Relaxed structures from a DFT study of gaseous Ge(NMe2)3; name: tris(dimethylamido)germanium

They can include metastable forms and fragments. An ion may have rearranged or come apart. Learned potentials proposed many of the starting structures.

The neutral form of Ge(NMe2)3 (6 C, 1 Ge, 18 H and 3 N atoms, doublet), relaxed in ωB97X-D3(BJ):
28
pbc="F F F"
Ge 0.261 0.62 -0.149
C 1.75 -1.708 -0.982
N 0.796 -0.682 -1.352
C 0.848 -0.326 -2.757
H 2.802 -1.411 -1.172
H 1.644 -1.952 0.085
H 1.56 -2.628 -1.566
H 0.12 0.471 -2.98
H 0.593 -1.198 -3.386
H 1.848 0.034 -3.075
C -0.167 -0.035 2.631
N 0.771 0.018 1.527
C 2.139 0.257 1.944
H -0.198 0.906 3.218
H 0.116 -0.846 3.327
H -1.178 -0.245 2.254
H 2.496 -0.568 2.588
H 2.807 0.309 1.069
H 2.259 1.201 2.515
C -2.336 -0.046 -1.22
N -1.591 0.606 -0.162
C -2.281 1.746 0.41
H -1.775 -0.914 -1.594
H -2.554 0.627 -2.075
H -3.308 -0.405 -0.832
H -1.665 2.218 1.193
H -3.231 1.428 0.879
H -2.525 2.525 -0.34

The cation of Ge(NMe2)3 (6 C, 1 Ge, 18 H and 3 N atoms, charge +1, singlet), relaxed in ωB97X-D3(BJ):
28
pbc="F F F"
Ge 0 0.001 0
C 1.186 0.51 -2.51
N 1.13 -0.315 -1.302
C 2.085 -1.423 -1.262
H 0.917 -0.083 -3.4
H 0.501 1.365 -2.433
H 2.207 0.903 -2.646
H 1.931 -2.041 -0.368
H 3.121 -1.045 -1.259
H 1.949 -2.065 -2.147
C -0.634 -0.794 2.633
N 0.394 -0.486 1.638
C 1.773 -0.618 2.109
H -0.591 -0.08 3.472
H -0.477 -1.811 3.03
H -1.637 -0.757 2.187
H 1.995 -1.663 2.383
H 2.484 -0.295 1.337
H 1.925 0.017 2.998
C -2.233 1.592 0.672
N -1.522 0.803 -0.335
C -2.177 0.733 -1.643
H -1.645 1.671 1.596
H -3.208 1.136 0.909
H -2.407 2.612 0.292
H -1.63 0.061 -2.319
H -2.235 1.732 -2.105
H -3.2 0.34 -1.527

The anion of Ge(NMe2)3 (6 C, 1 Ge, 18 H and 3 N atoms, charge -1, singlet), relaxed in ωB97X-D3(BJ):
28
pbc="F F F"
Ge 0.57 0.626 0.82
C -0.056 0.524 -2.099
N 0.478 1.287 -1.003
C 0.28 2.699 -1.179
H -1.149 0.688 -2.259
H 0.444 0.783 -3.062
H 0.098 -0.55 -1.916
H 0.802 3.086 -2.085
H -0.794 2.989 -1.293
H 0.676 3.247 -0.306
C -2.102 0.814 1.915
N -1.213 -0.049 1.19
C -1.919 -0.945 0.314
H -1.523 1.506 2.55
H -2.755 1.438 1.255
H -2.791 0.243 2.58
H -1.202 -1.575 -0.234
H -2.552 -0.417 -0.439
H -2.604 -1.618 0.881
C 1.222 -2.119 1.319
N 1.24 -1.125 0.272
C 2.53 -1.088 -0.375
H 1.394 -3.138 0.909
H 0.245 -2.114 1.828
H 2.004 -1.955 2.102
H 2.762 -2.059 -0.864
H 3.375 -0.876 0.327
H 2.542 -0.303 -1.148
